Relaxed structures: I4/mcm Ta2B(101) on Fm-3m Au(111)

4 cells of Ta2B(101) on 12 of Au(111), with [010] along [10-1]; the film is strained by +0.8% and +0.1% in the plane and −0.1% along its normal. The learned potential PET-MAD placed the film on the substrate, for up to three pairs of terminations. DFT then relaxed up to 6 Å on each side of the interface, with the rest of the substrate held and the rest of the film rigid, and the same atoms of each slab alone.

The interface (60 Au, 28 B and 56 Ta atoms), relaxed in r2SCAN+rVV10:
144
Lattice="-5.8147 0 0 0 -15.107 0 0 0 38.4" pbc="T T F"
Au -5.813 -13.431 7.503
Au -2.906 -13.431 7.503
Au -4.359 -10.913 7.503
Au -1.452 -10.913 7.503
Au -5.813 -8.396 7.503
Au -2.906 -8.396 7.503
Au -4.359 -5.878 7.503
Au -1.452 -5.878 7.503
Au -5.813 -3.36 7.503
Au -2.906 -3.36 7.503
Au -4.359 -0.842 7.503
Au -1.452 -0.842 7.503
Au -4.361 -12.593 9.931
Au -1.454 -12.593 9.931
Au -2.907 -10.075 9.931
Au 0 -10.075 9.931
Au -4.361 -7.558 9.931
Au -1.454 -7.558 9.931
Au -2.907 -5.04 9.931
Au 0 -5.04 9.931
Au -4.361 -2.522 9.931
Au -1.454 -2.522 9.931
Au -2.907 -0.004 9.931
Au 0 -0.004 9.931
Au -4.361 -14.268 12.303
Au -1.454 -14.268 12.303
Au -2.907 -11.75 12.303
Au 0 -11.75 12.303
Au -4.361 -9.232 12.303
Au -1.454 -9.232 12.303
Au -2.907 -6.714 12.303
Au 0 -6.714 12.303
Au -4.361 -4.196 12.303
Au -1.454 -4.196 12.303
Au -2.907 -1.679 12.303
Au 0 -1.679 12.303
Au -4.504 -5.923 14.539
Au -5.729 -13.376 14.587
Au -2.845 -3.274 14.616
Au -4.253 -0.844 14.639
Au -2.801 -13.452 14.678
Au -1.475 -10.9 14.662
Au -1.565 -5.934 14.656
Au -1.419 -0.86 14.699
Au -4.351 -10.883 14.788
Au -2.954 -8.425 14.846
Au -0.068 -8.445 14.773
Au -5.756 -3.305 14.755
Au -3.248 -4.912 16.704
Au -5.651 -0.01 16.775
Au -4.112 -12.819 17.016
Au -1.058 -12.339 17.041
Au -4.552 -7.359 17.032
Au -0.378 -4.928 17.015
Au -1.266 -9.534 17.164
Au -1.612 -2.281 17.349
Au -4.088 -10.097 17.562
Au -4.528 -2.925 18.126
Au -2.173 -14.605 18.211
Au -1.861 -6.998 18.197
Ta -2.731 -12.033 19.235
Ta -2.563 -4.536 19.247
Ta -5.577 -8.513 19.271
Ta -5.662 -0.773 19.301
Ta -5.538 -12.892 19.657
Ta -5.463 -5.406 19.708
B -3.696 -14.34 19.844
Ta -2.6 -9.174 19.844
B -3.594 -6.769 19.829
B -0.749 -10.554 19.92
B -0.724 -2.987 19.876
Ta -2.635 -1.623 19.925
Ta -1.622 -14.429 21.126
Ta -4.566 -10.703 21.131
Ta -1.589 -6.895 21.124
Ta -4.543 -3.158 21.143
B -3.649 -13.07 21.215
B -3.585 -5.516 21.231
B -0.73 -9.287 21.322
B -0.708 -1.734 21.308
Ta -4.616 -7.655 21.717
Ta -1.751 -11.447 21.76
Ta -1.718 -3.889 21.768
Ta -4.637 -0.104 21.759
Ta -5.53 -12.863 22.928
Ta -2.626 -9.085 22.943
Ta -5.51 -5.314 22.929
Ta -2.616 -1.526 22.948
B -0.724 -15.058 23.337
B -0.713 -7.515 23.333
B -3.635 -11.275 23.354
B -3.623 -3.726 23.35
Ta -2.67 -13.592 23.557
Ta -5.574 -9.814 23.576
Ta -2.662 -6.044 23.557
Ta -5.569 -2.261 23.577
Ta -4.582 -15.096 24.807
Ta -1.675 -11.319 24.807
Ta -4.582 -7.542 24.807
Ta -1.675 -3.765 24.807
B -0.702 -13.575 25.117
B -3.609 -9.799 25.117
B -0.702 -6.022 25.117
B -3.609 -2.245 25.117
Ta -4.581 -12.058 25.428
Ta -1.674 -8.281 25.428
Ta -4.581 -4.504 25.428
Ta -1.674 -0.727 25.428
Ta -2.664 -13.56 26.675
Ta -5.572 -9.783 26.675
Ta -2.664 -6.006 26.675
Ta -5.572 -2.229 26.675
B -0.717 -12.124 26.858
B -3.624 -8.347 26.858
B -0.717 -4.571 26.858
B -3.624 -0.794 26.858
Ta -5.516 -14.301 27.297
Ta -2.609 -10.524 27.297
Ta -5.516 -6.747 27.297
Ta -2.609 -2.971 27.297
Ta -4.658 -11.92 28.483
Ta -1.751 -8.143 28.483
Ta -4.658 -4.366 28.483
Ta -1.751 -0.59 28.483
B -3.634 -14.061 28.943
B -0.727 -10.284 28.943
B -3.634 -6.507 28.943
B -0.727 -2.73 28.943
Ta -1.623 -12.684 29.148
Ta -4.53 -8.908 29.148
Ta -1.623 -5.131 29.148
Ta -4.53 -1.354 29.148
Ta -5.497 -14.234 30.393
B -3.662 -12.799 30.437
Ta -2.589 -10.457 30.393
B -0.754 -9.022 30.437
Ta -5.497 -6.681 30.393
B -3.662 -5.245 30.437
Ta -2.589 -2.904 30.393
B -0.754 -1.469 30.437
Ta -2.603 -14.942 30.887
Ta -5.511 -11.165 30.887
Ta -2.603 -7.388 30.887
Ta -5.511 -3.611 30.887

The strained slab of I4/mcm Ta2B(101) alone (28 B and 56 Ta atoms), relaxed in r2SCAN+rVV10:
84
Lattice="-5.8147 0 0 0 -15.107 0 0 0 25.6" pbc="T T F"
Ta -2.666 -12.157 7.03
Ta -5.573 -8.38 7.029
Ta -2.666 -4.603 7.03
Ta -5.573 -0.827 7.03
B -3.655 -14.284 7.496
B -0.748 -10.506 7.497
B -3.655 -6.73 7.496
B -0.748 -2.953 7.497
Ta -5.526 -12.911 7.562
Ta -2.619 -9.134 7.562
Ta -5.526 -5.357 7.562
Ta -2.618 -1.58 7.562
Ta -1.648 -14.433 8.76
Ta -4.556 -10.657 8.76
Ta -1.649 -6.88 8.76
Ta -4.556 -3.103 8.76
B -3.645 -13.048 8.994
B -0.737 -9.272 8.993
B -3.645 -5.495 8.994
B -0.737 -1.718 8.994
Ta -1.751 -11.419 9.426
Ta -4.658 -7.642 9.426
Ta -1.751 -3.865 9.426
Ta -4.658 -0.088 9.426
Ta -5.551 -12.843 10.617
Ta -2.643 -9.067 10.617
Ta -5.551 -5.29 10.617
Ta -2.643 -1.513 10.617
B -0.738 -15.058 11.008
B -3.646 -11.281 11.008
B -0.738 -7.504 11.008
B -3.646 -3.728 11.008
Ta -2.68 -13.58 11.248
Ta -5.587 -9.803 11.248
Ta -2.68 -6.026 11.248
Ta -5.587 -2.249 11.248
Ta -4.6 -15.073 12.491
Ta -1.693 -11.296 12.491
Ta -4.6 -7.519 12.491
Ta -1.693 -3.742 12.491
B -0.72 -13.552 12.801
B -3.627 -9.775 12.801
B -0.72 -5.999 12.801
B -3.627 -2.222 12.801
Ta -4.6 -12.034 13.112
Ta -1.692 -8.258 13.112
Ta -4.6 -4.481 13.112
Ta -1.692 -0.704 13.112
Ta -2.683 -13.537 14.359
Ta -5.59 -9.76 14.359
Ta -2.683 -5.983 14.359
Ta -5.59 -2.206 14.359
B -0.735 -12.101 14.542
B -3.642 -8.324 14.542
B -0.735 -4.547 14.542
B -3.642 -0.771 14.542
Ta -5.535 -14.278 14.981
Ta -2.627 -10.501 14.981
Ta -5.535 -6.724 14.981
Ta -2.627 -2.948 14.981
Ta -4.676 -11.897 16.167
Ta -1.769 -8.12 16.167
Ta -4.676 -4.343 16.167
Ta -1.769 -0.566 16.167
B -3.653 -14.037 16.626
B -0.745 -10.261 16.626
B -3.653 -6.484 16.626
B -0.745 -2.707 16.626
Ta -1.641 -12.661 16.831
Ta -4.548 -8.884 16.831
Ta -1.641 -5.108 16.831
Ta -4.548 -1.331 16.831
Ta -5.515 -14.211 18.077
B -3.68 -12.776 18.121
Ta -2.608 -10.434 18.077
B -0.772 -8.999 18.121
Ta -5.515 -6.657 18.077
B -3.68 -5.222 18.121
Ta -2.608 -2.881 18.077
B -0.772 -1.445 18.121
Ta -2.622 -14.919 18.57
Ta -5.529 -11.142 18.57
Ta -2.622 -7.365 18.57
Ta -5.529 -3.588 18.57
